Relaxed structures from a DFT study of Sr in place of Hf at the 180° domain wall on (100) in polar orthorhombic (Pca21) HfO2

They can include metastable forms and reference structures, such as a clean host or a free molecule. Learned potentials proposed many of the starting structures, and made any amorphous part.

The defect with the wall at one place (Hf63O128Sr, charge -2), relaxed in r2SCAN+rVV10:
192
Lattice="5.0433 5.0175 0 -5.0433 5.0175 0 -0.0796 -0.0986 41.7542" pbc="T T T"
Hf 0.087 4.921 0.165
Hf 0.088 9.939 0.165
O -2.788 5.769 0.632
O 2.253 5.769 0.632
O -1.253 3.39 1.281
O -1.253 8.408 1.281
O 1.267 3.591 1.381
O 1.268 8.609 1.381
O -0.475 0.773 1.965
O -0.474 5.79 1.966
Hf -2.412 4.878 2.436
Hf 2.631 4.878 2.436
Hf 0.06 2.556 2.772
Hf 0.06 7.574 2.773
O -3.087 6.617 3.252
O 1.956 6.617 3.252
O -1.176 3.933 3.863
O 3.868 3.933 3.863
O -3.703 3.918 3.982
O 1.34 3.918 3.982
O -0.595 1.58 4.537
O -0.595 6.598 4.537
Hf -2.445 2.553 5.036
Hf -2.445 7.571 5.036
Hf 0.08 4.878 5.382
Hf 0.08 9.896 5.382
O -3.115 5.853 5.878
O 1.928 5.853 5.878
O -1.182 3.506 6.444
O -1.182 8.524 6.444
O 1.34 3.51 6.583
O 1.34 8.527 6.583
O -0.593 0.837 7.141
O -0.593 5.854 7.141
Hf -2.443 4.882 7.649
Hf 2.6 4.881 7.649
Hf 0.081 2.554 7.993
Hf 0.081 7.571 7.993
O -3.11 6.604 8.482
O 1.934 6.604 8.482
O -1.179 3.927 9.041
O 3.864 3.927 9.041
O -3.703 3.93 9.175
O 1.34 3.929 9.175
O -0.579 1.59 9.758
O -0.579 6.608 9.758
Hf -2.44 2.561 10.261
Hf -2.44 7.578 10.262
Hf -4.953 4.884 10.603
Hf 0.09 4.885 10.603
O -3.08 5.83 11.061
O 1.964 5.83 11.061
O -1.185 3.535 11.642
O -1.185 8.553 11.641
O 1.335 8.51 11.75
O 1.335 3.493 11.751
O -0.486 0.799 12.411
O -0.486 5.817 12.411
Hf -2.444 4.896 12.866
Hf 2.599 4.896 12.866
Hf 0.12 2.576 13.192
Hf 0.12 7.594 13.193
O -2.812 6.742 13.553
O 2.232 6.742 13.552
O -1.281 3.795 14.291
O 3.763 3.795 14.291
O -3.805 4.136 14.297
O 1.239 4.136 14.3
O 0.245 1.719 15.035
O 0.245 6.733 15.033
Hf 2.375 2.571 15.468
Hf 2.376 7.588 15.467
Hf -0.119 4.893 15.797
Hf 4.924 4.894 15.797
O -2.074 5.804 16.165
O 2.97 5.805 16.168
O 1.144 8.5 16.844
O -1.379 3.534 16.946
O 1.144 3.48 16.853
O -1.379 8.551 16.942
O 0.52 0.818 17.52
O 0.52 5.832 17.518
Hf -2.653 4.873 18.059
Hf 2.389 4.872 18.061
Hf -0.128 2.553 18.406
Hf -0.129 7.57 18.401
O -1.993 6.612 18.819
O 3.056 6.608 18.82
O -3.913 3.934 19.408
O 1.132 3.938 19.435
O 3.653 3.924 19.548
O -1.388 3.918 19.56
O 0.546 1.581 20.102
O 0.545 6.583 20.09
Hf -2.657 2.56 20.668
Hf 2.393 2.56 20.671
Hf -0.132 4.886 21.029
Hf 4.909 4.896 21.019
O -1.975 5.855 21.443
O 3.068 5.867 21.465
O 1.128 3.493 22.048
O 1.111 8.525 21.968
O -1.393 8.518 22.131
O -1.407 3.519 22.179
O 0.53 0.839 22.73
O 0.57 5.875 22.697
Hf -2.674 4.846 23.281
Hf 2.409 4.875 23.294
Hf -0.176 7.535 23.614
Hf -0.127 2.59 23.672
O -1.941 6.484 24.104
O 3.131 6.532 24.179
O -3.862 3.779 24.529
O 3.541 3.792 24.671
O 1.085 4.107 24.667
O -1.404 3.897 24.847
O 0.688 1.775 25.27
O 0.407 6.658 25.434
Hf 2.405 2.556 25.903
Hf 2.297 7.579 25.933
Sr 4.86 4.943 26.2
Hf -0.155 4.883 26.262
O -2.049 5.816 26.76
O 2.691 5.852 26.81
O 1.088 3.504 27.308
O -1.397 3.466 27.458
O 1.172 8.378 27.494
O -1.508 8.442 27.592
O 0.356 5.766 28.133
O 0.632 0.9 28.215
Hf -2.676 4.862 28.526
Hf 2.313 4.862 28.521
Hf -0.154 2.551 28.877
Hf -0.168 7.57 28.885
O 3.057 6.559 29.437
O -1.991 6.533 29.506
O -3.93 3.927 30.033
O 1.106 3.893 29.984
O -1.416 3.908 30.138
O 3.627 3.907 30.161
O 0.55 6.574 30.706
O 0.49 1.602 30.77
Hf -2.668 2.529 31.137
Hf 2.365 2.521 31.149
Hf -0.151 4.865 31.485
Hf 4.899 4.865 31.492
O -1.98 5.848 32.086
O 3.047 5.848 32.073
O 1.114 3.515 32.609
O 1.12 8.511 32.618
O -1.406 3.485 32.749
O -1.409 8.505 32.761
O 0.534 0.814 33.336
O 0.524 5.838 33.321
Hf -2.663 4.865 33.766
Hf 2.376 4.874 33.76
Hf -0.139 2.542 34.1
Hf -0.141 7.561 34.105
O -1.985 6.574 34.681
O 3.059 6.579 34.676
O -3.922 3.904 35.223
O 1.12 3.903 35.216
O -1.4 3.919 35.355
O 3.641 3.921 35.358
O 0.531 1.572 35.937
O 0.537 6.585 35.933
Hf -2.661 2.537 36.375
Hf 2.381 2.538 36.374
Hf -0.133 4.862 36.72
Hf -0.133 9.88 36.721
O -1.98 5.845 37.279
O 3.062 5.845 37.279
O 1.124 3.507 37.825
O 1.124 8.523 37.826
O -1.404 3.481 37.94
O -1.404 8.499 37.941
O 0.512 0.8 38.562
O 0.511 5.818 38.562
Hf -2.639 4.866 38.984
Hf 2.404 4.866 38.985
Hf -0.159 2.544 39.324
Hf -0.16 7.561 39.323
O -2.091 6.639 39.848
O 2.953 6.639 39.849
O -3.85 3.838 40.426
O 1.193 3.838 40.425
O -1.332 4.023 40.528
O 3.711 4.023 40.529
O 0.234 1.66 41.177
O 0.233 6.678 41.177
Hf -2.667 2.506 41.593
Hf 2.377 2.506 41.592

The defect with the wall at one place (Hf63O128Sr, charge -2), relaxed in r2SCAN+rVV10:
192
Lattice="5.0433 5.0175 0 -5.0433 5.0175 0 -0.0796 -0.0986 41.7542" pbc="T T T"
Hf 0.086 4.926 0.155
Hf 0.086 9.944 0.155
O -2.814 5.772 0.576
O 2.229 5.772 0.576
O -1.252 3.408 1.224
O -1.251 8.425 1.224
O 1.267 3.594 1.328
O 1.267 8.612 1.328
O -0.492 0.792 1.904
O -0.491 5.809 1.904
Hf -2.424 4.888 2.424
Hf 2.62 4.889 2.424
Hf 0.055 2.566 2.763
Hf 0.055 7.583 2.763
O -3.097 6.63 3.192
O 1.947 6.631 3.192
O -1.181 3.949 3.813
O 3.862 3.949 3.81
O -3.71 3.926 3.928
O 1.334 3.925 3.929
O -0.607 1.587 4.474
O -0.607 6.603 4.473
Hf -2.453 2.569 5.027
Hf -2.453 7.586 5.027
Hf 0.074 4.893 5.373
Hf 0.074 9.912 5.372
O -3.123 5.864 5.821
O 1.919 5.864 5.818
O -1.187 3.513 6.398
O -1.187 8.532 6.389
O 1.334 3.528 6.538
O 1.335 8.545 6.533
O -0.607 0.859 7.073
O -0.607 5.873 7.071
Hf -2.449 4.89 7.644
Hf 2.594 4.891 7.642
Hf 0.073 2.562 7.989
Hf 0.075 7.578 7.984
O -3.127 6.609 8.43
O 1.922 6.614 8.429
O -1.184 3.945 9.005
O 3.861 3.941 8.978
O -3.706 3.938 9.135
O 1.335 3.932 9.147
O -0.609 1.586 9.68
O -0.608 6.588 9.668
Hf -2.449 2.572 10.257
Hf -2.442 7.589 10.254
Hf -4.961 4.911 10.603
Hf 0.079 4.9 10.613
O 1.916 5.871 11.036
O -3.125 5.882 11.058
O -1.163 8.541 11.548
O -1.179 3.508 11.628
O 1.34 8.531 11.719
O 1.355 3.532 11.766
O -0.586 0.854 12.313
O -0.625 5.891 12.28
Hf -2.462 4.889 12.88
Hf 2.621 4.859 12.866
Hf 0.124 7.547 13.199
Hf 0.075 2.603 13.258
O 1.888 6.497 13.692
O -3.184 6.545 13.766
O 3.81 3.79 14.112
O -3.594 3.806 14.258
O -1.137 4.119 14.251
O 1.352 3.909 14.434
O -0.74 1.788 14.857
O -0.459 6.671 15.021
Hf -2.459 2.569 15.489
Hf -2.35 7.591 15.519
Hf 0.103 4.896 15.849
Sr -4.915 4.955 15.786
O 1.999 5.828 16.346
O -2.746 5.864 16.396
O -1.141 3.517 16.895
O 1.343 3.478 17.044
O -1.226 8.39 17.08
O 1.455 8.453 17.175
O -0.409 5.778 17.721
O -0.683 0.911 17.805
Hf -2.366 4.874 18.107
Hf 2.623 4.874 18.113
Hf 0.102 2.564 18.464
Hf 0.115 7.583 18.471
O -3.106 6.574 19.021
O 1.94 6.549 19.09
O -1.159 3.905 19.571
O 3.877 3.939 19.619
O -3.681 3.924 19.74
O 1.363 3.923 19.72
O -0.597 6.59 20.3
O -0.539 1.617 20.364
Hf -2.419 2.534 20.733
Hf -2.429 7.56 20.723
Hf -4.949 4.876 21.078
Hf 0.101 4.876 21.072
O -3.091 5.854 21.651
O 1.937 5.854 21.664
O -1.168 3.529 22.196
O -1.173 8.525 22.205
O 1.352 3.494 22.321
O 1.354 8.514 22.331
O -0.57 0.816 22.947
O -0.561 5.84 22.932
Hf -2.429 4.883 23.343
Hf 2.611 4.875 23.35
Hf 0.092 2.56 23.684
Hf 0.093 7.579 23.688
O -3.08 6.62 24.23
O 1.964 6.616 24.235
O -1.183 3.898 24.808
O 3.86 3.897 24.815
O -3.705 3.953 24.904
O 1.336 3.951 24.901
O -0.486 1.631 25.59
O -0.491 6.644 25.587
Hf -2.443 2.539 25.95
Hf -2.445 7.555 25.951
Hf -4.94 4.862 26.28
Hf 0.103 4.861 26.28
O -2.81 5.715 26.719
O 2.235 5.715 26.719
O 1.239 3.296 27.453
O -1.284 3.638 27.462
O 1.239 8.313 27.453
O -1.285 8.654 27.464
O 0.246 0.689 28.201
O 0.247 5.707 28.2
Hf -2.688 4.855 28.556
Hf 2.356 4.855 28.556
Hf -0.123 2.536 28.882
Hf -0.123 7.553 28.881
O -2.081 6.631 29.343
O 2.963 6.631 29.343
O -3.903 3.939 30.002
O 1.14 3.939 30.002
O -1.383 3.896 30.111
O 3.66 3.896 30.112
O 0.51 1.602 30.693
O 0.51 6.619 30.692
Hf -2.659 2.547 31.145
Hf 2.384 2.547 31.145
Hf -0.13 4.871 31.486
Hf -0.13 9.888 31.486
O -1.991 5.842 31.996
O 3.052 5.842 31.996
O 1.132 3.503 32.577
O 1.132 8.52 32.577
O -1.392 3.504 32.712
O -1.392 8.521 32.712
O 0.538 0.827 33.273
O 0.538 5.845 33.273
Hf -2.653 4.878 33.755
Hf 2.39 4.878 33.755
Hf -0.13 2.55 34.099
Hf -0.13 7.568 34.099
O -1.981 6.594 34.613
O 3.063 6.594 34.613
O -3.914 3.922 35.17
O 1.13 3.922 35.17
O -1.392 3.926 35.308
O 3.651 3.926 35.308
O 0.541 1.579 35.876
O 0.541 6.596 35.876
Hf -2.655 2.553 36.366
Hf 2.388 2.553 36.366
Hf -0.131 4.879 36.712
Hf 4.913 4.878 36.712
O -1.981 5.852 37.217
O 3.062 5.852 37.217
O 1.127 3.514 37.77
O 1.126 8.532 37.77
O -1.402 3.498 37.89
O -1.402 8.516 37.89
O 0.51 0.815 38.502
O 0.51 5.832 38.502
Hf -2.638 4.875 38.975
Hf 2.406 4.875 38.975
Hf -0.165 2.554 39.312
Hf -0.165 7.572 39.312
O -2.103 6.658 39.788
O 2.94 6.658 39.788
O -3.848 3.842 40.371
O 1.196 3.842 40.371
O -1.327 4.041 40.472
O 3.716 4.041 40.472
O 0.212 1.664 41.121
O 0.211 6.682 41.121
Hf -2.669 2.511 41.582
Hf 2.374 2.511 41.582

The defect with the wall at one place (Hf63O128Sr, charge -2), relaxed in r2SCAN+rVV10:
192
Lattice="5.0433 5.0175 0 -5.0433 5.0175 0 -0.0796 -0.0986 41.7542" pbc="T T T"
Hf 0.088 4.922 0.161
Hf 0.089 9.94 0.161
O -2.8 5.769 0.604
O 2.243 5.769 0.604
O -1.251 3.398 1.252
O -1.251 8.415 1.252
O 1.269 3.592 1.354
O 1.269 8.609 1.354
O -0.482 0.781 1.935
O -0.482 5.798 1.935
Hf -2.416 4.882 2.43
Hf 2.627 4.882 2.43
Hf 0.059 2.56 2.767
Hf 0.059 7.577 2.767
O -3.09 6.623 3.221
O 1.953 6.623 3.221
O -1.177 3.94 3.837
O 3.866 3.94 3.837
O -3.705 3.921 3.954
O 1.338 3.92 3.954
O -0.598 1.582 4.505
O -0.598 6.6 4.505
Hf -2.447 2.559 5.03
Hf -2.447 7.577 5.031
Hf 0.079 4.884 5.377
Hf 0.079 9.902 5.377
O -3.116 5.855 5.846
O 1.928 5.855 5.846
O -1.183 3.508 6.418
O -1.183 8.526 6.418
O 1.338 3.516 6.556
O 1.338 8.533 6.555
O -0.594 0.843 7.11
O -0.594 5.861 7.109
Hf -2.444 4.884 7.644
Hf 2.599 4.884 7.644
Hf 0.081 2.556 7.988
Hf 0.081 7.574 7.988
O -3.108 6.61 8.45
O 1.934 6.61 8.45
O -1.179 3.934 9.015
O 3.864 3.934 9.015
O -3.704 3.932 9.148
O 1.34 3.93 9.151
O -0.578 1.591 9.727
O -0.58 6.609 9.726
Hf -2.44 2.566 10.257
Hf -2.44 7.583 10.257
Hf -4.952 4.891 10.599
Hf 0.091 4.892 10.6
O -3.077 5.832 11.031
O 1.97 5.83 11.031
O -1.184 3.537 11.617
O -1.186 8.557 11.615
O 1.334 3.498 11.731
O 1.334 8.512 11.722
O -0.484 0.809 12.383
O -0.483 5.825 12.377
Hf -2.443 4.899 12.86
Hf 2.599 4.898 12.865
Hf 0.126 2.58 13.192
Hf 0.118 7.601 13.189
O -2.808 6.749 13.524
O 2.236 6.745 13.527
O -1.278 3.798 14.271
O 3.763 3.805 14.264
O -3.808 4.14 14.261
O 1.24 4.137 14.29
O 0.254 1.722 15.018
O 0.237 6.715 14.997
Hf 2.375 2.568 15.466
Hf 2.377 7.591 15.457
Hf -0.123 4.891 15.807
Hf 4.924 4.901 15.802
O -2.078 5.798 16.139
O 2.978 5.818 16.163
O 1.125 8.497 16.779
O -1.393 3.53 16.94
O 1.145 3.469 16.861
O -1.38 8.532 16.892
O 0.498 0.804 17.535
O 0.537 5.842 17.498
Hf -2.674 4.835 18.053
Hf 2.407 4.87 18.064
Hf -0.122 2.59 18.445
Hf -0.169 7.54 18.384
O -1.962 6.501 18.841
O 3.112 6.547 18.922
O -3.855 3.781 19.315
O 3.55 3.795 19.437
O 1.101 4.105 19.455
O -1.395 3.901 19.611
O 0.675 1.784 20.055
O 0.397 6.663 20.207
Hf 2.405 2.561 20.669
Hf 2.301 7.58 20.703
Hf -0.15 4.884 21.034
Sr 4.866 4.939 20.973
O -2.054 5.813 21.52
O 2.689 5.847 21.571
O 1.092 3.502 22.085
O -1.393 3.465 22.224
O 1.177 8.374 22.265
O -1.505 8.441 22.359
O 0.356 5.765 22.903
O 0.632 0.897 22.988
Hf -2.673 4.863 23.293
Hf 2.316 4.861 23.29
Hf -0.151 2.552 23.646
Hf -0.166 7.571 23.655
O 3.057 6.56 24.203
O -1.99 6.535 24.274
O -3.927 3.929 24.802
O 1.11 3.895 24.755
O -1.414 3.908 24.906
O 3.629 3.907 24.929
O 0.491 1.604 25.539
O 0.551 6.576 25.475
Hf 2.367 2.522 25.918
Hf 2.377 7.547 25.906
Hf -0.15 4.866 26.254
Hf 4.9 4.866 26.261
O 3.049 5.85 26.841
O -1.978 5.85 26.855
O 1.116 3.515 27.378
O 1.121 8.511 27.386
O -1.405 3.487 27.52
O -1.408 8.508 27.531
O 0.536 0.815 28.103
O 0.526 5.839 28.087
Hf -2.663 4.866 28.536
Hf 2.376 4.875 28.529
Hf -0.137 2.542 28.869
Hf -0.139 7.561 28.874
O 3.063 6.577 29.447
O -1.982 6.572 29.452
O -3.922 3.905 29.992
O 1.12 3.904 29.984
O -1.401 3.916 30.13
O 3.641 3.917 30.133
O 0.536 1.571 30.696
O 0.542 6.583 30.693
Hf -2.659 2.536 31.147
Hf 2.382 2.536 31.146
Hf -0.134 4.866 31.488
Hf -0.134 9.884 31.488
O -1.976 5.849 32.051
O 3.066 5.849 32.051
O 1.125 3.505 32.591
O 1.125 8.52 32.592
O -1.398 3.493 32.734
O -1.398 8.511 32.736
O 0.542 0.825 33.298
O 0.541 5.843 33.297
Hf -2.655 4.874 33.761
Hf 2.388 4.874 33.761
Hf -0.133 2.544 34.102
Hf -0.133 7.562 34.102
O -1.977 6.583 34.652
O 3.066 6.583 34.651
O -3.917 3.91 35.194
O 1.126 3.91 35.194
O -1.395 3.922 35.334
O 3.648 3.922 35.334
O 0.541 1.572 35.906
O 0.542 6.589 35.905
Hf -2.656 2.544 36.372
Hf 2.387 2.544 36.372
Hf -0.13 4.87 36.717
Hf -0.13 9.887 36.717
O -1.977 5.848 37.25
O 3.066 5.848 37.25
O 1.127 3.51 37.798
O 1.127 8.527 37.798
O -1.401 3.489 37.916
O -1.401 8.506 37.916
O 0.514 0.807 38.532
O 0.513 5.824 38.532
Hf -2.636 4.87 38.981
Hf 2.407 4.87 38.981
Hf -0.161 2.547 39.318
Hf -0.161 7.565 39.318
O -2.095 6.647 39.819
O 2.949 6.647 39.819
O -3.847 3.838 40.399
O 1.196 3.838 40.399
O -1.328 4.031 40.501
O 3.715 4.031 40.501
O 0.225 1.661 41.15
O 0.225 6.678 41.15
Hf -2.667 2.507 41.588
Hf 2.377 2.507 41.588

The defect with the wall at one place (Hf63O128Sr, charge -2), relaxed in r2SCAN+rVV10:
192
Lattice="5.0433 5.0175 0 -5.0433 5.0175 0 -0.0796 -0.0986 41.7542" pbc="T T T"
Hf 0.088 4.919 0.161
Hf 0.088 9.936 0.161
O -2.802 5.764 0.604
O 2.241 5.764 0.604
O -1.252 3.392 1.252
O -1.252 8.41 1.252
O 1.267 3.587 1.355
O 1.267 8.604 1.355
O -0.484 0.775 1.935
O -0.484 5.793 1.935
Hf -2.418 4.875 2.43
Hf 2.625 4.875 2.43
Hf 0.057 2.553 2.767
Hf 0.057 7.571 2.767
O -3.093 6.615 3.221
O 1.95 6.615 3.221
O -1.179 3.932 3.837
O 3.864 3.932 3.837
O -3.707 3.912 3.955
O 1.337 3.912 3.955
O -0.601 1.573 4.504
O -0.602 6.591 4.504
Hf -2.45 2.55 5.031
Hf -2.45 7.567 5.031
Hf 0.076 4.875 5.376
Hf 0.076 9.893 5.376
O -3.121 5.847 5.848
O 1.923 5.847 5.848
O -1.186 3.497 6.418
O -1.186 8.515 6.418
O 1.335 3.508 6.559
O 1.336 8.525 6.558
O -0.603 0.834 7.104
O -0.602 5.852 7.104
Hf -2.447 4.873 7.645
Hf 2.596 4.873 7.645
Hf 0.075 2.544 7.988
Hf 0.075 7.562 7.987
O -3.119 6.593 8.453
O 1.922 6.593 8.454
O -1.184 3.922 9.017
O 3.859 3.922 9.017
O -3.707 3.916 9.156
O 1.337 3.914 9.159
O -0.598 1.568 9.709
O -0.599 6.586 9.708
Hf -2.448 2.55 10.258
Hf -2.447 7.566 10.258
Hf 0.082 4.879 10.602
Hf 0.081 9.894 10.601
O -3.113 5.84 11.052
O 1.937 5.839 11.053
O -1.179 3.5 11.617
O -1.18 8.518 11.618
O 1.337 8.516 11.75
O 1.34 3.506 11.758
O -0.583 0.828 12.328
O -0.579 5.846 12.323
Hf -2.441 4.868 12.869
Hf 2.605 4.866 12.873
Hf 0.095 2.541 13.213
Hf 0.087 7.562 13.217
O -3.068 6.626 13.627
O 1.963 6.618 13.639
O -1.182 3.9 14.22
O 3.858 3.895 14.219
O -3.715 3.948 14.318
O 1.337 3.935 14.346
O -0.467 1.619 14.985
O -0.498 6.605 14.982
Hf -2.441 2.546 15.462
Hf -2.452 7.545 15.481
Hf -4.929 4.858 15.819
Hf 0.142 4.854 15.814
O -2.854 5.71 16.142
O 2.272 5.713 16.137
O 1.227 8.3 16.835
O 1.246 3.3 16.919
O -1.284 3.649 16.878
O -1.274 8.617 16.85
O 0.273 5.724 17.62
O 0.194 0.695 17.657
Hf -2.664 4.821 18.07
Hf 2.405 4.874 18.089
Hf -0.115 2.577 18.449
Hf -0.147 7.541 18.4
O -2.065 6.552 18.795
O 3.002 6.619 18.872
O -3.842 3.813 19.347
O 3.571 3.793 19.43
O 1.139 4.121 19.492
O -1.373 3.914 19.594
O 0.614 1.837 20.108
O 0.371 6.691 20.23
Hf 2.394 2.578 20.666
Hf 2.307 7.6 20.71
Hf -0.143 4.894 21.038
Sr 4.872 4.941 20.98
O -2.071 5.815 21.502
O 2.682 5.851 21.556
O 1.096 3.516 22.104
O -1.39 3.478 22.22
O 1.181 8.383 22.276
O -1.506 8.448 22.355
O 0.352 5.776 22.907
O 0.628 0.904 22.997
Hf -2.673 4.878 23.293
Hf 2.318 4.872 23.289
Hf -0.148 2.565 23.649
Hf -0.165 7.583 23.658
O 3.054 6.575 24.199
O -1.993 6.549 24.272
O -3.924 3.942 24.806
O 1.113 3.91 24.759
O -1.412 3.921 24.905
O 3.631 3.921 24.927
O 0.49 1.618 25.542
O 0.549 6.589 25.477
Hf -2.665 2.541 25.905
Hf 2.368 2.534 25.92
Hf -0.148 4.877 26.255
Hf 4.902 4.877 26.262
O 3.048 5.859 26.84
O -1.979 5.859 26.854
O 1.117 3.524 27.38
O 1.122 8.52 27.388
O -1.404 3.497 27.519
O -1.406 8.518 27.53
O 0.537 0.823 28.104
O 0.527 5.847 28.088
Hf -2.662 4.874 28.536
Hf 2.377 4.883 28.529
Hf -0.136 2.551 28.87
Hf -0.138 7.57 28.874
O 3.063 6.586 29.447
O -1.981 6.581 29.452
O -3.921 3.912 29.993
O 1.122 3.912 29.986
O -1.4 3.923 30.13
O 3.642 3.925 30.133
O 0.536 1.577 30.697
O 0.542 6.59 30.693
Hf -2.658 2.542 31.147
Hf 2.383 2.542 31.146
Hf -0.133 4.872 31.488
Hf 4.91 4.872 31.489
O -1.976 5.855 32.051
O 3.066 5.855 32.051
O 1.125 3.509 32.592
O 1.125 8.525 32.593
O -1.397 3.498 32.734
O -1.397 8.515 32.735
O 0.543 0.83 33.298
O 0.542 5.847 33.298
Hf -2.655 4.877 33.761
Hf 2.388 4.877 33.761
Hf -0.133 2.548 34.102
Hf -0.133 7.566 34.103
O -1.976 6.586 34.652
O 3.067 6.586 34.651
O -3.916 3.913 35.194
O 1.127 3.912 35.194
O -1.395 3.924 35.334
O 3.648 3.924 35.335
O 0.541 1.573 35.906
O 0.541 6.591 35.905
Hf -2.656 2.545 36.372
Hf 2.387 2.545 36.372
Hf -0.13 4.871 36.718
Hf 4.913 4.871 36.718
O -1.978 5.848 37.251
O 3.065 5.848 37.251
O 1.127 3.51 37.798
O 1.127 8.527 37.798
O -1.401 3.489 37.916
O -1.401 8.506 37.916
O 0.514 0.806 38.532
O 0.514 5.824 38.532
Hf -2.637 4.868 38.981
Hf 2.406 4.868 38.981
Hf -0.161 2.546 39.319
Hf -0.161 7.564 39.319
O -2.095 6.645 39.819
O 2.949 6.645 39.819
O -3.848 3.835 40.398
O 1.196 3.835 40.398
O -1.329 4.029 40.501
O 3.715 4.029 40.501
O 0.225 1.657 41.149
O 0.225 6.675 41.149
Hf -2.668 2.503 41.588
Hf 2.375 2.503 41.588

The defect with the wall at one place (Hf63O128Sr, charge -2), relaxed in r2SCAN+rVV10:
192
Lattice="5.0433 5.0175 0 -5.0433 5.0175 0 -0.0796 -0.0986 41.7542" pbc="T T T"
Hf 0.083 4.92 0.16
Hf 0.083 9.938 0.16
O -2.812 5.762 0.606
O 2.231 5.762 0.606
O -1.261 3.387 1.253
O -1.261 8.405 1.253
O 1.257 3.583 1.357
O 1.257 8.601 1.357
O -0.495 0.77 1.935
O -0.495 5.787 1.935
Hf -2.428 4.868 2.43
Hf 2.615 4.868 2.43
Hf 0.045 2.548 2.767
Hf 0.045 7.565 2.767
O -3.106 6.606 3.222
O 1.937 6.606 3.222
O -1.192 3.922 3.838
O 3.851 3.922 3.838
O -3.719 3.903 3.957
O 1.324 3.903 3.958
O -0.615 1.562 4.504
O -0.615 6.58 4.504
Hf -2.465 2.536 5.031
Hf -2.465 7.554 5.031
Hf 0.06 4.863 5.377
Hf 0.06 9.881 5.377
O -3.138 5.834 5.85
O 1.906 5.835 5.851
O -1.203 3.482 6.42
O -1.202 8.5 6.42
O 1.318 3.493 6.561
O 1.318 8.51 6.561
O -0.623 0.818 7.104
O -0.623 5.835 7.104
Hf -2.466 4.855 7.646
Hf 2.577 4.855 7.647
Hf 0.055 2.526 7.989
Hf 0.055 7.545 7.988
O -3.144 6.572 8.457
O 1.898 6.571 8.459
O -1.206 3.901 9.02
O 3.838 3.901 9.019
O -3.728 3.894 9.163
O 1.317 3.893 9.164
O -0.625 1.545 9.707
O -0.626 6.562 9.704
Hf -2.472 2.525 10.261
Hf -2.471 7.541 10.259
Hf 0.054 4.854 10.6
Hf 0.054 9.872 10.605
O -3.142 5.819 11.058
O 1.899 5.821 11.063
O -1.206 3.473 11.624
O -1.206 8.491 11.618
O 1.31 3.478 11.766
O 1.315 8.494 11.763
O -0.624 0.814 12.317
O -0.625 5.825 12.307
Hf -2.467 4.844 12.872
Hf 2.572 4.835 12.873
Hf 0.055 2.52 13.222
Hf 0.055 7.521 13.221
O -3.142 6.576 13.649
O 1.912 6.556 13.677
O -1.205 3.888 14.234
O 3.837 3.882 14.213
O -3.723 3.886 14.34
O 1.312 3.904 14.371
O -0.592 6.556 14.929
O -0.605 1.541 14.951
Hf -2.471 2.521 15.478
Hf -2.485 7.541 15.486
Hf 0.092 9.858 15.803
Hf 0.061 4.838 15.873
O -3.059 5.76 16.197
O 1.945 5.804 16.336
O -1.238 3.494 16.844
O -1.235 8.527 16.797
O 1.288 8.404 16.9
O 1.273 3.41 16.956
O -0.314 0.638 17.631
O -0.559 5.829 17.578
Hf 2.648 4.83 18.093
Hf -2.522 4.865 18.069
Hf 0.05 7.582 18.41
Hf -0.019 2.52 18.486
O -3.058 6.6 18.859
O 2.872 6.656 18.904
O -3.727 3.877 19.386
O -1.395 8.552 19.414
O -1.281 4.027 19.523
O 1.268 4.204 19.484
O 0.421 6.67 20.176
O 0.147 2.141 20.428
Hf -2.595 2.614 20.72
Hf 2.24 2.572 20.725
Sr 4.9 4.933 20.942
Hf -0.083 4.906 21.024
O -2.086 5.845 21.446
O 2.718 5.87 21.579
O -1.362 3.567 22.249
O 1.131 3.579 22.179
O 1.221 8.4 22.254
O -1.484 8.474 22.33
O 0.369 5.822 22.892
O 0.641 0.934 22.972
Hf -2.66 4.913 23.29
Hf 2.361 4.908 23.304
Hf -0.139 7.618 23.627
Hf -0.131 2.595 23.658
O 3.079 6.622 24.206
O -1.983 6.59 24.256
O 1.131 3.949 24.774
O -3.904 3.98 24.794
O -1.394 3.959 24.912
O 3.653 3.958 24.917
O 0.513 1.647 25.533
O 0.562 6.628 25.471
Hf -2.652 2.579 25.905
Hf 2.39 2.568 25.912
Hf -0.128 4.913 26.253
Hf 4.92 4.909 26.257
O 3.064 5.891 26.837
O -1.966 5.893 26.852
O 1.134 3.55 27.382
O 1.136 8.553 27.384
O -1.389 3.529 27.521
O -1.389 8.548 27.524
O 0.549 0.853 28.101
O 0.545 5.879 28.086
Hf -2.649 4.904 28.532
Hf 2.392 4.91 28.525
Hf -0.123 2.58 28.867
Hf -0.125 7.599 28.871
O 3.076 6.611 29.446
O -1.967 6.609 29.45
O -3.908 3.938 29.99
O 1.135 3.939 29.986
O -1.389 3.949 30.129
O 3.653 3.95 30.13
O 0.548 1.601 30.695
O 0.551 6.615 30.692
Hf -2.648 2.564 31.144
Hf 2.394 2.566 31.144
Hf -0.123 4.896 31.486
Hf 4.92 4.897 31.486
O -1.968 5.876 32.052
O 3.074 5.876 32.051
O 1.132 3.528 32.591
O 1.132 8.545 32.591
O -1.389 3.518 32.733
O -1.389 8.536 32.733
O 0.55 0.849 33.298
O 0.55 5.866 33.297
Hf -2.649 4.894 33.758
Hf 2.394 4.894 33.759
Hf -0.128 2.566 34.1
Hf -0.128 7.584 34.1
O -1.971 6.602 34.651
O 3.072 6.602 34.651
O -3.912 3.927 35.194
O 1.131 3.927 35.194
O -1.392 3.939 35.334
O 3.652 3.938 35.334
O 0.543 1.586 35.905
O 0.544 6.604 35.905
Hf -2.654 2.557 36.37
Hf 2.39 2.556 36.37
Hf -0.128 4.883 36.716
Hf 4.915 4.883 36.716
O -1.978 5.858 37.252
O 3.065 5.858 37.252
O 1.126 3.518 37.798
O 1.126 8.535 37.798
O -1.401 3.497 37.916
O -1.401 8.515 37.916
O 0.513 0.814 38.533
O 0.513 5.831 38.533
Hf -2.639 4.873 38.98
Hf 2.404 4.873 38.98
Hf -0.165 2.553 39.318
Hf -0.165 7.57 39.318
O -2.096 6.649 39.821
O 2.947 6.649 39.821
O -3.851 3.838 40.398
O 1.192 3.838 40.398
O -1.333 4.032 40.502
O 3.71 4.032 40.502
O 0.222 1.659 41.149
O 0.222 6.677 41.149
Hf -2.676 2.501 41.588
Hf 2.367 2.501 41.588
